Relaxed structures: I4/mmm In(001) on P63/mmc AuSn(10-11)

8 cells of In(001) on 3 of AuSn(10-11), with [1-10] along [1-10-1]; the film is strained by +1.8% and −1.7% in the plane and +0.3% along its normal. The learned potential PET-MAD placed the film on the substrate, for up to three pairs of terminations. DFT then relaxed up to 6 Å on each side of the interface, with the rest of the substrate held and the rest of the film rigid, and the same atoms of each slab alone.

The interface (Au24In40Sn24), relaxed in r2SCAN+rVV10:
88
Lattice="-6.5014 -6.7296 0 6.5014 -6.7296 0 0 0 35.84" pbc="T T F"
Sn -4.331 -5.435 6.885
Sn 0.004 -5.435 6.885
Sn 4.338 -5.435 6.885
Au 0.009 -10.283 7.192
Au -2.158 -3.554 7.192
Au 2.176 -3.554 7.192
Sn -2.158 -8.651 7.263
Sn 2.177 -8.651 7.263
Sn 0.009 -1.921 7.263
Au 0.001 -12.888 8.61
Au -2.167 -6.159 8.61
Au 2.168 -6.159 8.61
Sn 0.002 -10.399 9.99
Sn -2.165 -3.669 9.99
Sn 2.17 -3.669 9.99
Au -2.166 -8.562 10.173
Au 2.168 -8.562 10.173
Au 0.001 -1.832 10.173
Sn -4.332 -6.694 10.384
Sn 0.002 -6.694 10.384
Sn 4.337 -6.694 10.384
Au -2.167 -10.917 11.758
Au 2.167 -10.917 11.758
Au 0 -4.187 11.758
Sn 2.189 -8.386 13.035
Sn -0.014 -1.637 13.043
Sn -2.17 -8.395 13.077
Au -4.328 -6.502 13.345
Au 0.002 -6.526 13.289
Au 4.321 -6.511 13.31
Sn 0.01 -11.396 13.544
Sn 2.156 -4.654 13.535
Sn -2.166 -4.692 13.594
Au -4.381 -8.873 14.844
Au 0.055 -8.867 14.845
Au 4.345 -8.901 14.84
Sn 4.304 -6.343 16.145
Sn 0.024 -6.369 16.172
Sn -4.352 -6.44 16.284
Au 0.067 -11.27 16.371
Au 2.104 -4.545 16.389
Sn -2.174 -9.503 16.522
Au -2.192 -4.527 16.459
Sn 2.191 -9.253 16.697
Sn -0.016 -2.538 16.676
Au -2.092 -7.103 17.864
Au 6.36 -6.817 18.09
Au 2.27 -6.757 18.22
In 1.075 -11.041 19.14
In 0.927 -4.299 19.135
In 4.252 -8.464 19.252
In 4.44 -5.11 19.416
In -2.236 -4.8 19.372
In 0.089 -7.983 19.451
In -3.009 -8.996 19.645
In 0.871 -1.044 20.447
In 2.127 -6.297 21.331
In -4.051 -5.643 21.787
In -0.822 -9.961 21.864
In 2.339 -9.264 21.899
In -0.981 -3.246 21.869
In -1.014 -6.633 22.091
In 5.272 -6.511 22.225
In 2.262 -3.32 22.297
In 0.634 -11.723 24.455
In -2.617 -8.359 24.455
In 0.634 -8.359 24.455
In 3.884 -8.359 24.455
In -2.617 -4.994 24.455
In 0.634 -4.994 24.455
In 3.885 -4.994 24.455
In 0.634 -1.629 24.455
In -0.991 -10.046 26.819
In 2.26 -10.046 26.819
In -4.241 -6.681 26.819
In -0.991 -6.681 26.819
In 2.26 -6.681 26.819
In 5.511 -6.681 26.819
In -0.991 -3.317 26.819
In 2.26 -3.317 26.819
In 0.635 -11.725 29.184
In -2.616 -8.36 29.184
In 0.635 -8.36 29.184
In 3.886 -8.36 29.184
In -2.616 -4.995 29.184
In 0.635 -4.995 29.184
In 3.886 -4.995 29.184
In 0.635 -1.63 29.184

The strained slab of I4/mmm In(001) alone (In40), relaxed in r2SCAN+rVV10:
40
Lattice="-6.5014 -6.7296 0 6.5014 -6.7296 0 0 0 23.04" pbc="T T F"
In 0.675 -11.659 6.734
In -2.575 -8.294 6.734
In 0.675 -8.294 6.734
In 3.926 -8.294 6.734
In -2.575 -4.93 6.734
In 0.675 -4.93 6.734
In 3.926 -4.93 6.734
In 0.675 -1.565 6.734
In -0.95 -9.978 9.136
In 2.3 -9.978 9.136
In -4.201 -6.613 9.136
In -0.95 -6.613 9.136
In 2.3 -6.613 9.136
In 5.551 -6.613 9.136
In -0.95 -3.248 9.136
In 2.3 -3.248 9.136
In 0.677 -11.658 11.506
In -2.574 -8.293 11.506
In 0.677 -8.293 11.506
In 3.928 -8.293 11.506
In -2.574 -4.928 11.506
In 0.677 -4.928 11.506
In 3.928 -4.928 11.506
In 0.677 -1.563 11.506
In -0.948 -9.981 13.87
In 2.303 -9.981 13.87
In -4.198 -6.616 13.87
In -0.948 -6.616 13.87
In 2.303 -6.616 13.87
In 5.554 -6.616 13.87
In -0.948 -3.251 13.87
In 2.303 -3.251 13.87
In 0.678 -11.659 16.235
In -2.573 -8.294 16.235
In 0.678 -8.294 16.235
In 3.929 -8.294 16.235
In -2.573 -4.929 16.235
In 0.678 -4.929 16.235
In 3.929 -4.929 16.235
In 0.678 -1.565 16.235

The interface (Au24In40Sn24), relaxed in r2SCAN+rVV10:
88
Lattice="-6.5014 -6.7296 0 6.5014 -6.7296 0 0 0 35.84" pbc="T T F"
Au -4.337 -8.034 6.758
Au -0.002 -8.034 6.758
Au 4.332 -8.034 6.758
Sn -4.335 -5.537 7.551
Sn 0 -5.537 7.551
Sn 4.334 -5.537 7.551
Au 0 -10.588 7.866
Au -2.167 -3.858 7.866
Au 2.168 -3.858 7.866
Sn -2.168 -8.804 8.202
Sn 2.166 -8.804 8.202
Sn -0.001 -2.074 8.202
Au -0.004 -12.919 9.454
Au -2.171 -6.189 9.454
Au 2.163 -6.189 9.454
Sn 0.001 -10.412 10.782
Sn -2.166 -3.682 10.782
Sn 2.168 -3.682 10.782
Au -2.167 -8.571 11
Au 2.167 -8.571 11
Au 0 -1.841 11
Sn -4.335 -6.712 11.232
Sn -0.001 -6.712 11.232
Sn 4.333 -6.712 11.232
Au -2.167 -10.917 12.556
Au 2.167 -10.917 12.556
Au 0 -4.187 12.556
Sn -2.171 -8.388 13.868
Sn 2.174 -8.38 13.874
Sn 0.011 -1.657 13.862
Au -4.332 -6.513 14.113
Au -0.002 -6.526 14.104
Au 4.344 -6.513 14.114
Sn -0.002 -11.375 14.407
Sn -2.153 -4.63 14.364
Sn 2.161 -4.63 14.37
Au -0.021 -8.873 15.688
Au -4.34 -8.848 15.698
Au 4.383 -8.85 15.688
Sn -0.028 -6.361 16.987
Sn -4.316 -6.309 17.001
Sn 4.369 -6.338 17.01
Au 2.159 -4.679 17.194
Au -2.139 -4.619 17.191
Au 0.008 -11.354 17.273
Sn -2.191 -9.412 17.433
Sn 2.188 -9.381 17.351
Sn 0.029 -2.665 17.482
In 1.997 -7.25 19.438
In -4.55 -7.582 19.736
In 5.239 -7.598 19.722
In -1.298 -7.527 19.67
In 1.916 -11.041 19.833
In -1.196 -10.992 19.902
In -1.4 -4.21 19.884
In 2.009 -4.021 19.886
In 0.386 -9.159 22.009
In 3.54 -9.201 22.04
In 0.364 -5.9 22.022
In -2.839 -9.236 22.132
In -2.895 -5.934 22.125
In 3.579 -5.924 22.066
In 0.31 -2.544 22.149
In 0.338 -12.677 22.155
In -1.277 -10.902 24.457
In 1.973 -10.903 24.457
In -4.528 -7.538 24.457
In -1.277 -7.538 24.457
In 1.974 -7.538 24.457
In 5.224 -7.538 24.457
In -1.277 -4.173 24.457
In 1.974 -4.173 24.457
In 0.349 -12.59 26.821
In -2.902 -9.226 26.821
In 0.349 -9.226 26.821
In 3.6 -9.226 26.821
In -2.901 -5.861 26.821
In 0.349 -5.861 26.821
In 3.6 -5.861 26.821
In 0.349 -2.496 26.821
In -1.276 -10.904 29.186
In 1.975 -10.904 29.186
In -4.527 -7.539 29.186
In -1.276 -7.539 29.186
In 1.975 -7.539 29.186
In 5.226 -7.539 29.186
In -1.276 -4.174 29.186
In 1.975 -4.174 29.186
